Relaxed structures: Pnma Cr3C(001) on I4/mmm NbPd3(001)

3 cells of Cr3C(001) on 7 of NbPd3(001), with [1-10] along [120]; the film is strained by +4.8% and −0.6% in the plane and −2.0% along its normal. The learned potential PET-MAD placed the film on the substrate, for up to three pairs of terminations. DFT then relaxed up to 6 Å on each side of the interface, with the rest of the substrate held and the rest of the film rigid, and the same atoms of each slab alone.

The interface (36 C, 108 Cr, 21 Nb and 63 Pd atoms), relaxed in r2SCAN+rVV10:
228
Lattice="3.8963 7.7926 0 -11.689 3.8963 0 0 0 38.4" pbc="T T F"
Pd -3.895 1.951 7.356
Pd 0.002 1.951 7.356
Pd -9.739 3.899 7.356
Pd -5.843 3.899 7.356
Pd -1.946 3.899 7.356
Pd 1.95 3.899 7.356
Pd -7.791 5.847 7.356
Pd -3.895 5.847 7.356
Pd 0.002 5.847 7.356
Pd -5.843 7.795 7.356
Pd -1.946 7.795 7.356
Pd 1.95 7.795 7.356
Pd -7.791 9.743 7.356
Pd -3.895 9.743 7.356
Nb 0.003 0.004 9.204
Pd -5.846 1.95 9.224
Pd -1.95 1.95 9.224
Nb -7.79 3.9 9.204
Nb -3.893 3.9 9.204
Nb 0.003 3.9 9.204
Pd -9.742 5.847 9.224
Pd -5.846 5.847 9.224
Pd -1.95 5.847 9.224
Pd 1.947 5.847 9.224
Nb -7.79 7.796 9.204
Nb -3.893 7.796 9.204
Nb 0.003 7.796 9.204
Pd -5.846 9.743 9.224
Pd -3.894 1.948 11.232
Pd 0.002 1.948 11.232
Pd -9.739 3.897 11.231
Pd -5.843 3.897 11.231
Pd -1.947 3.897 11.231
Pd 1.95 3.897 11.231
Pd -7.791 5.845 11.232
Pd -3.894 5.845 11.232
Pd 0.002 5.845 11.232
Pd -5.843 7.793 11.231
Pd -1.947 7.793 11.231
Pd 1.95 7.793 11.231
Pd -7.791 9.741 11.232
Pd -3.894 9.741 11.232
Nb -1.948 1.919 13.195
Pd -11.682 3.903 13.236
Pd -7.795 3.907 13.213
Pd -3.927 3.892 13.213
Pd 0.036 3.884 13.202
Nb -1.949 5.848 13.182
Nb -9.738 5.852 13.238
Nb -5.837 5.862 13.213
Pd -7.788 7.807 13.235
Pd -3.906 7.82 13.201
Pd 0 7.762 13.211
Nb -5.842 9.749 13.234
Nb -1.963 9.743 13.196
Nb 1.958 5.84 13.257
Pd -1.939 3.869 15.081
Pd -3.931 1.887 15.171
Pd -0.02 1.954 15.235
Pd -9.733 3.891 15.211
Pd -5.868 3.897 15.205
Pd 1.946 3.892 15.226
Pd -0.065 5.792 15.211
Pd -7.741 5.876 15.178
Pd -3.895 5.897 15.165
Pd -5.814 7.845 15.24
Pd -1.972 7.792 15.176
Pd 1.937 7.78 15.198
Pd -7.766 9.755 15.231
Pd -3.869 9.767 15.244
Nb -3.828 3.859 16.89
Nb -0.183 7.703 17.133
Nb -7.806 3.933 17.185
Pd -9.584 5.843 17.154
Pd -5.843 5.882 17.248
Pd 1.915 5.925 17.185
Nb -3.808 7.909 17.199
Nb 0.048 0.098 17.327
Pd -2.033 1.728 17.333
Nb -0.351 3.828 17.322
Nb -7.725 7.873 17.316
Pd -2.132 5.814 17.493
Pd -5.802 9.763 17.463
Pd -5.836 2.016 17.668
C -7.799 9.915 18.419
C 1.09 4.434 18.571
C -4.306 3.238 18.741
Cr -2.4 3.655 19.231
Cr -3.73 1.312 19.294
Cr -9.611 3.935 19.303
Cr -4.412 5.208 19.302
Cr 0.681 6.417 19.342
C -0.947 7.423 19.346
Cr -5.13 7.703 19.299
Cr -4.011 10.037 19.323
C 0.382 0.939 19.406
C -6.179 6.052 19.35
Cr -10.235 6.485 19.41
Cr -8.991 8.761 19.441
Cr -1.142 1.897 20.035
Cr 3.334 7.169 20.028
Cr -6.483 9.434 20.023
Cr -7.04 4.508 20.1
Cr -1.887 5.88 20.103
Cr -7.624 7.018 20.146
Cr -2.404 8.441 20.052
Cr 0.094 4.256 20.292
Cr -5.124 2.984 20.394
C 1.53 8.032 20.422
C -8.84 5.423 20.524
C -3.673 6.791 20.47
C -7.026 2.487 21.136
C -1.781 3.814 21.094
C -8.265 8.985 21.259
Cr -10.726 4.961 21.415
Cr -5.494 6.255 21.439
Cr -0.318 7.61 21.402
Cr -3.034 2.125 21.506
Cr -8.819 3.38 21.477
Cr -3.557 4.711 21.494
Cr 1.605 6.024 21.491
Cr -4.389 8.636 21.46
Cr -9.544 7.31 21.566
Cr -0.497 2.799 22.299
Cr -6.251 4.018 22.323
Cr -1.023 5.337 22.316
Cr -2.949 6.939 22.33
Cr -6.92 7.987 22.276
Cr 2.263 8.233 22.304
Cr -1.816 9.27 22.318
Cr -7.474 10.531 22.278
Cr -8.146 5.595 22.382
C -4.413 3.151 22.603
C 0.784 4.461 22.63
C -5.678 9.644 22.667
C 0.177 0.869 23.277
C -6.302 6.076 23.293
C -1.113 7.37 23.271
Cr -2.594 3.593 23.641
Cr 0.692 6.515 23.65
Cr -9.063 8.798 23.616
Cr -3.88 10.089 23.639
Cr -9.713 3.898 23.677
Cr -4.51 5.201 23.666
Cr -10.268 6.41 23.688
Cr -5.035 7.723 23.674
Cr 0.149 9.015 23.663
Cr -1.121 1.887 24.467
Cr -5.217 2.942 24.492
Cr -0.022 4.24 24.492
Cr -7.092 4.56 24.473
Cr -1.897 5.859 24.473
Cr -7.615 7.082 24.467
Cr 3.298 7.158 24.473
Cr -2.42 8.381 24.467
Cr -6.516 9.436 24.492
C -8.9 5.433 24.826
C -3.705 6.732 24.826
C 1.49 8.031 24.826
C -6.994 2.495 25.499
C -1.799 3.793 25.499
C -8.293 8.989 25.499
Cr -10.674 4.985 25.838
Cr -5.479 6.284 25.838
Cr -0.284 7.582 25.838
Cr -3.089 2.143 25.856
Cr -8.805 3.37 25.854
Cr -3.61 4.668 25.854
Cr 1.585 5.967 25.854
Cr -9.582 7.338 25.856
Cr -4.387 8.637 25.856
Cr -0.478 2.804 26.662
Cr -6.204 4.014 26.706
Cr -1.009 5.313 26.706
Cr -8.094 5.623 26.677
Cr -2.899 6.922 26.677
Cr -6.972 7.999 26.662
Cr 2.296 8.221 26.677
Cr -1.777 9.298 26.662
Cr -7.502 10.508 26.706
C -4.394 3.159 27.033
C 0.801 4.458 27.033
C -5.692 9.653 27.033
C 0.172 0.889 27.71
C -6.322 6.084 27.71
C -1.127 7.383 27.71
Cr -2.588 3.606 27.999
Cr -10.188 6.419 28.017
Cr -4.993 7.717 28.017
Cr -9.082 8.801 27.999
Cr 0.202 9.016 28.017
Cr -3.887 10.1 27.999
Cr -9.686 3.91 28.082
Cr -4.491 5.209 28.082
Cr 0.704 6.508 28.082
Cr -1.219 1.9 28.834
Cr -7.712 7.095 28.834
Cr -2.517 8.394 28.834
Cr -5.186 2.889 28.923
Cr 0.009 4.188 28.923
Cr -7.115 4.575 28.921
Cr -1.92 5.874 28.921
Cr 3.276 7.173 28.921
Cr -6.485 9.383 28.923
C -8.949 5.483 29.324
C -3.754 6.781 29.324
C 1.441 8.08 29.324
C -6.998 2.432 29.894
C -1.803 3.731 29.894
C -8.297 8.926 29.894
Cr -10.812 5.057 30.017
Cr -5.617 6.356 30.017
Cr -0.422 7.655 30.017
Cr -3.265 2.229 30.207
Cr -8.765 3.459 30.159
Cr -3.57 4.758 30.159
Cr 1.625 6.056 30.159
Cr -9.758 7.425 30.207
Cr -4.563 8.723 30.207
Cr -5.892 4.108 30.692
Cr -0.697 5.407 30.692
Cr -7.19 10.602 30.692
Cr -1.459 0.683 31.038
Cr -0.634 2.51 31.038
Cr -7.953 5.878 31.038
Cr -2.758 7.177 31.038
Cr -7.128 7.705 31.038
Cr -1.933 9.004 31.038

The strained slab of Pnma Cr3C(001) alone (36 C and 108 Cr atoms), relaxed in r2SCAN+rVV10:
144
Lattice="3.8963 7.7926 0 -11.689 3.8963 0 0 0 25.6" pbc="T T F"
C -4.062 3.233 6.671
C 1.134 4.532 6.671
C -5.36 9.727 6.671
C 0.372 0.93 7.378
Cr -3.804 1.336 7.368
Cr -2.402 3.627 7.374
Cr -9.714 3.766 7.374
Cr -4.519 5.065 7.374
C -6.122 6.125 7.378
Cr 0.677 6.364 7.374
Cr -10.298 6.531 7.368
C -0.927 7.424 7.378
Cr -5.103 7.83 7.368
Cr -8.895 8.822 7.374
Cr -3.701 10.121 7.375
Cr -1.087 1.921 8.121
Cr -7.058 4.575 8.095
Cr -1.863 5.874 8.094
Cr -7.581 7.116 8.121
Cr 3.332 7.172 8.095
Cr -2.386 8.415 8.121
Cr -5.139 2.961 8.238
Cr 0.056 4.26 8.237
Cr -6.439 9.455 8.237
C -8.831 5.467 8.434
C -3.636 6.766 8.434
C 1.559 8.065 8.434
C -6.984 2.511 9.234
C -1.789 3.81 9.234
C -8.283 9.005 9.234
Cr -3.077 2.107 9.502
Cr -8.816 3.407 9.475
Cr -3.621 4.706 9.475
Cr -10.684 5.009 9.452
Cr 1.574 6.005 9.475
Cr -5.489 6.308 9.452
Cr -9.571 7.302 9.502
Cr -0.294 7.607 9.452
Cr -4.376 8.601 9.502
Cr -0.496 2.794 10.345
Cr -6.223 4.054 10.327
Cr -1.028 5.353 10.327
Cr -8.154 5.632 10.338
Cr -2.959 6.931 10.338
Cr -6.99 7.989 10.345
Cr 2.236 8.23 10.338
Cr -1.795 9.287 10.345
Cr -7.522 10.548 10.327
C -4.406 3.157 10.64
C 0.789 4.456 10.64
C -5.705 9.651 10.641
C 0.186 0.891 11.291
C -6.308 6.086 11.291
C -1.113 7.384 11.291
Cr -2.579 3.614 11.633
Cr -9.073 8.809 11.633
Cr -3.878 10.108 11.633
Cr -9.706 3.915 11.671
Cr -4.511 5.214 11.671
Cr -10.236 6.432 11.687
Cr 0.684 6.512 11.671
Cr -5.041 7.731 11.687
Cr 0.154 9.029 11.687
Cr -1.122 1.896 12.476
Cr -5.219 2.951 12.501
Cr -0.024 4.25 12.501
Cr -7.093 4.569 12.482
Cr -1.898 5.868 12.482
Cr -7.616 7.091 12.476
Cr 3.297 7.167 12.482
Cr -2.421 8.39 12.476
Cr -6.518 9.445 12.501
C -8.901 5.442 12.835
C -3.706 6.741 12.835
C 1.489 8.04 12.835
C -6.996 2.504 13.508
C -1.8 3.802 13.508
C -8.294 8.998 13.508
Cr -10.676 4.994 13.848
Cr -5.48 6.293 13.848
Cr -0.285 7.591 13.848
Cr -3.09 2.152 13.865
Cr -8.806 3.379 13.863
Cr -3.611 4.677 13.863
Cr 1.584 5.976 13.863
Cr -9.584 7.347 13.865
Cr -4.389 8.646 13.865
Cr -0.48 2.813 14.671
Cr -6.205 4.023 14.715
Cr -1.01 5.322 14.715
Cr -8.095 5.632 14.686
Cr -2.9 6.931 14.686
Cr -6.974 8.008 14.671
Cr 2.295 8.23 14.686
Cr -1.779 9.307 14.671
Cr -7.504 10.517 14.715
C -4.395 3.168 15.042
C 0.8 4.467 15.042
C -5.694 9.662 15.042
C 0.17 0.898 15.719
C -6.324 6.093 15.719
C -1.129 7.392 15.719
Cr -3.696 1.232 16.026
Cr -2.59 3.615 16.008
Cr -10.189 6.428 16.026
Cr -4.994 7.726 16.026
Cr -9.084 8.81 16.008
Cr -3.889 10.108 16.008
Cr -9.687 3.919 16.09
Cr -4.492 5.218 16.09
Cr 0.703 6.517 16.09
Cr -1.22 1.909 16.843
Cr -7.714 7.104 16.843
Cr -2.519 8.403 16.843
Cr -5.188 2.898 16.932
Cr 0.007 4.197 16.932
Cr -7.116 4.584 16.93
Cr -1.921 5.883 16.93
Cr 3.274 7.182 16.93
Cr -6.486 9.392 16.932
C -8.95 5.492 17.333
C -3.755 6.79 17.333
C 1.44 8.089 17.333
C -7 2.441 17.903
C -1.805 3.74 17.903
C -8.299 8.935 17.903
Cr -10.813 5.066 18.026
Cr -5.618 6.365 18.026
Cr -0.423 7.664 18.026
Cr -3.266 2.239 18.217
Cr -8.767 3.468 18.168
Cr -3.572 4.767 18.168
Cr 1.623 6.065 18.168
Cr -9.76 7.434 18.217
Cr -4.565 8.732 18.217
Cr -5.893 4.117 18.701
Cr -0.698 5.416 18.701
Cr -7.192 10.611 18.701
Cr -1.46 0.692 19.047
Cr -0.636 2.519 19.047
Cr -7.954 5.887 19.047
Cr -2.759 7.186 19.047
Cr -7.13 7.714 19.047
Cr -1.934 9.013 19.047
